Relaxed surfaces of Ba2MnO3 (Pnma)

Miller indices refer to the conventional cell with roughly a = 10.4 Å, b = 3.7 Å, c = 10.9 Å. A slab's termination, or an adsorbate's site, needn't be the most stable one. Unless it was free, the lattice is the bulk crystal's, which may come from another functional.

A (011) slab with H added as an adsorbate (Ba48HMn24O72, net moment 1 μB), relaxed in RPBE with the first 96 atoms held:
145
Lattice="10.5602 0 0 0.0005 23.5497 0 0 0 26.2131" pbc="T T F"
Mn 7.983 5.267 6.757
Mn 7.857 11.158 6.759
Mn 7.984 17.042 6.757
Mn 7.857 22.933 6.759
O 9.878 5.532 6.862
O 5.963 11.423 6.865
O 9.878 17.307 6.862
O 5.963 23.198 6.865
O 9.245 0.603 7.1
O 6.599 6.492 7.102
O 9.245 12.378 7.1
O 6.599 18.267 7.102
Ba 3.634 0.554 7.172
Ba 1.646 6.439 7.17
Ba 3.634 12.329 7.172
Ba 1.646 18.213 7.17
Ba 10.259 3.037 7.717
Ba 5.581 8.926 7.717
Ba 10.26 14.812 7.717
Ba 5.581 20.701 7.717
O 7.741 3.773 8.356
O 2.291 4.404 8.411
O 8.099 9.661 8.357
O 2.992 10.291 8.414
O 7.742 15.548 8.356
O 2.291 16.179 8.411
O 8.099 21.436 8.357
O 2.992 22.066 8.414
Ba 5.174 4.99 8.569
Ba 0.108 10.876 8.57
Ba 5.174 16.765 8.569
Ba 0.108 22.651 8.57
Ba 6.914 1.201 9.112
O 4.448 1.933 9.129
Ba 8.926 7.088 9.108
O 0.834 7.819 9.128
Ba 6.914 12.976 9.112
O 4.449 13.708 9.129
Ba 8.926 18.863 9.108
O 0.834 19.594 9.128
O 1.257 1.436 9.185
O 4.027 7.326 9.187
O 1.257 13.211 9.185
O 4.027 19.101 9.187
Mn 2.671 2.811 9.624
Mn 2.611 8.698 9.624
Mn 2.671 14.585 9.624
Mn 2.611 20.472 9.624
Mn 7.982 4.098 10.37
Mn 7.86 9.984 10.371
Mn 7.982 15.873 10.37
Mn 7.86 21.758 10.371
O 9.81 4.889 10.597
O 6.032 10.775 10.599
O 9.81 16.664 10.597
O 6.032 22.55 10.599
O 6.627 5.564 10.75
O 6.628 17.338 10.75
O 9.214 11.45 10.75
O 9.215 23.225 10.75
Ba 1.706 5.722 10.859
Ba 3.574 11.61 10.859
Ba 1.707 17.497 10.859
Ba 3.574 23.385 10.859
Ba 10.466 1.987 11.425
Ba 5.375 7.875 11.427
Ba 10.466 13.762 11.425
Ba 5.375 19.649 11.427
O 2.46 3.132 11.745
O 2.821 9.021 11.748
O 2.46 14.907 11.745
O 2.821 20.796 11.748
O 7.739 2.754 11.965
O 8.1 8.643 11.968
O 7.739 14.529 11.965
O 8.101 20.418 11.968
Ba 5.185 3.9 12.286
Ba 0.095 9.788 12.288
Ba 5.186 15.675 12.286
Ba 0.095 21.563 12.288
Ba 6.987 0.164 12.854
Ba 8.854 6.052 12.854
Ba 6.987 11.939 12.854
Ba 8.854 17.827 12.854
O 1.346 0.325 12.963
O 3.933 6.211 12.963
O 1.346 12.1 12.963
O 3.933 17.986 12.963
O 4.528 0.999 13.115
O 0.751 6.886 13.117
O 4.529 12.774 13.115
O 0.751 18.66 13.117
Mn 2.701 1.791 13.342
Mn 2.578 7.676 13.343
Mn 2.701 13.566 13.342
Mn 2.578 19.451 13.343
Mn 7.971 14.824 14.055
Mn 7.949 20.724 14.074
Mn 7.862 3.035 14.163
Mn 7.907 8.932 14.186
O 9.745 15.707 14.542
O 6.589 16.235 14.536
Ba 3.75 22.336 14.54
O 9.614 3.981 14.632
Ba 1.525 4.803 14.633
O 6.201 9.966 14.629
Ba 3.71 10.618 14.604
Ba 1.637 16.412 14.584
O 6.178 21.589 14.556
O 9.401 22.053 14.601
O 6.305 4.212 14.705
O 9.466 10.159 14.653
Ba 5.402 18.549 15.144
Ba 0.002 0.964 15.249
O 2.293 2.407 15.167
O 7.967 7.197 15.243
O 2.874 8.233 15.213
Ba 10.498 12.58 15.174
O 7.769 1.329 15.285
Ba 5.166 6.666 15.297
O 7.645 13.244 15.293
O 8.336 19.122 15.309
O 2.489 13.854 15.361
O 2.802 19.75 15.361
Ba 0.234 20.287 15.943
Ba 4.989 14.623 15.991
Ba 4.648 2.659 16.123
Ba 0.573 8.71 16.167
Ba 8.881 16.979 16.509
Ba 7.073 22.89 16.531
Ba 8.68 5.275 16.566
Ba 6.975 11.252 16.608
O 4.011 17.054 16.623
O 1.375 11.169 16.728
O 0.691 17.881 16.803
O 4.662 12.198 16.944
Mn 2.586 18.239 16.937
O 4.577 23.542 16.923
O 3.847 5.077 16.977
Mn 2.766 12.389 17.027
O 0.553 6.068 17.126
O 0.939 22.967 17.607
Mn 2.883 23.27 17.571
Mn 2.281 5.697 17.68
H 0.653 23.123 18.529

A (011) slab with H added as an adsorbate (Ba48HMn24O72, net moment 1 μB), relaxed in RPBE with the first 96 atoms held:
145
Lattice="10.5602 0 0 0.0005 23.5497 0 0 0 26.2131" pbc="T T F"
Mn 7.983 5.267 6.757
Mn 7.857 11.158 6.759
Mn 7.984 17.042 6.757
Mn 7.857 22.933 6.759
O 9.878 5.532 6.862
O 5.963 11.423 6.865
O 9.878 17.307 6.862
O 5.963 23.198 6.865
O 9.245 0.603 7.1
O 6.599 6.492 7.102
O 9.245 12.378 7.1
O 6.599 18.267 7.102
Ba 3.634 0.554 7.172
Ba 1.646 6.439 7.17
Ba 3.634 12.329 7.172
Ba 1.646 18.213 7.17
Ba 10.259 3.037 7.717
Ba 5.581 8.926 7.717
Ba 10.26 14.812 7.717
Ba 5.581 20.701 7.717
O 7.741 3.773 8.356
O 2.291 4.404 8.411
O 8.099 9.661 8.357
O 2.992 10.291 8.414
O 7.742 15.548 8.356
O 2.291 16.179 8.411
O 8.099 21.436 8.357
O 2.992 22.066 8.414
Ba 5.174 4.99 8.569
Ba 0.108 10.876 8.57
Ba 5.174 16.765 8.569
Ba 0.108 22.651 8.57
Ba 6.914 1.201 9.112
O 4.448 1.933 9.129
Ba 8.926 7.088 9.108
O 0.834 7.819 9.128
Ba 6.914 12.976 9.112
O 4.449 13.708 9.129
Ba 8.926 18.863 9.108
O 0.834 19.594 9.128
O 1.257 1.436 9.185
O 4.027 7.326 9.187
O 1.257 13.211 9.185
O 4.027 19.101 9.187
Mn 2.671 2.811 9.624
Mn 2.611 8.698 9.624
Mn 2.671 14.585 9.624
Mn 2.611 20.472 9.624
Mn 7.982 4.098 10.37
Mn 7.86 9.984 10.371
Mn 7.982 15.873 10.37
Mn 7.86 21.758 10.371
O 9.81 4.889 10.597
O 6.032 10.775 10.599
O 9.81 16.664 10.597
O 6.032 22.55 10.599
O 6.627 5.564 10.75
O 6.628 17.338 10.75
O 9.214 11.45 10.75
O 9.215 23.225 10.75
Ba 1.706 5.722 10.859
Ba 3.574 11.61 10.859
Ba 1.707 17.497 10.859
Ba 3.574 23.385 10.859
Ba 10.466 1.987 11.425
Ba 5.375 7.875 11.427
Ba 10.466 13.762 11.425
Ba 5.375 19.649 11.427
O 2.46 3.132 11.745
O 2.821 9.021 11.748
O 2.46 14.907 11.745
O 2.821 20.796 11.748
O 7.739 2.754 11.965
O 8.1 8.643 11.968
O 7.739 14.529 11.965
O 8.101 20.418 11.968
Ba 5.185 3.9 12.286
Ba 0.095 9.788 12.288
Ba 5.186 15.675 12.286
Ba 0.095 21.563 12.288
Ba 6.987 0.164 12.854
Ba 8.854 6.052 12.854
Ba 6.987 11.939 12.854
Ba 8.854 17.827 12.854
O 1.346 0.325 12.963
O 3.933 6.211 12.963
O 1.346 12.1 12.963
O 3.933 17.986 12.963
O 4.528 0.999 13.115
O 0.751 6.886 13.117
O 4.529 12.774 13.115
O 0.751 18.66 13.117
Mn 2.701 1.791 13.342
Mn 2.578 7.676 13.343
Mn 2.701 13.566 13.342
Mn 2.578 19.451 13.343
Mn 7.885 9 14.066
Mn 7.938 14.854 14.076
Mn 7.908 20.757 14.165
O 9.27 10.409 14.499
O 6.531 16.225 14.518
O 6.088 9.85 14.569
Ba 3.64 10.628 14.58
O 9.732 15.702 14.578
Ba 1.634 16.473 14.583
O 9.428 22.013 14.551
Ba 3.65 22.328 14.571
O 6.483 4.472 14.665
Ba 1.453 4.759 14.728
O 6.159 21.689 14.713
O 9.545 4.099 14.885
Mn 7.78 3.188 15.038
Ba 10.552 0.832 15.146
Ba 10.428 12.752 15.134
O 7.959 1.345 15.169
Ba 5.384 6.926 15.151
Ba 5.403 18.561 15.158
O 2.799 8.117 15.342
O 7.548 13.282 15.317
O 8.264 19.104 15.306
O 2.44 2.241 15.38
O 8.208 7.493 15.365
O 2.466 13.901 15.351
O 2.846 19.725 15.353
Ba 0.275 8.905 16.011
Ba 4.994 14.63 16.008
Ba 0.358 20.461 16.014
Ba 4.711 3.199 16.376
Ba 6.911 11.227 16.535
Ba 8.917 17.08 16.541
O 1.533 22.866 16.531
Ba 6.895 23.151 16.628
H 7.429 3.27 16.75
O 1.224 11.272 16.686
O 4.046 17.062 16.687
O 4.018 5.591 16.83
Ba 8.892 5.643 16.842
O 4.576 12.127 16.843
O 0.716 17.945 16.846
O 0.686 6.445 16.928
Mn 2.785 0.629 16.975
O 4.672 0.608 17.013
Mn 2.57 6.769 16.99
Mn 2.685 12.427 16.958
Mn 2.606 18.219 16.989
